Relaxed crystal structures

Fe3SnSi (R-3m), relaxed in r2SCAN:
{"group": "R-3m", "cell": {"a": 4.997, "c": 20.315}, "sites": [["Fe", "18h", 0.1642, 0.8358, 0.4466], ["Sn", "6c", 0, 0, 0.3319], ["Si", "6c", 0, 0, 0.1214]]}
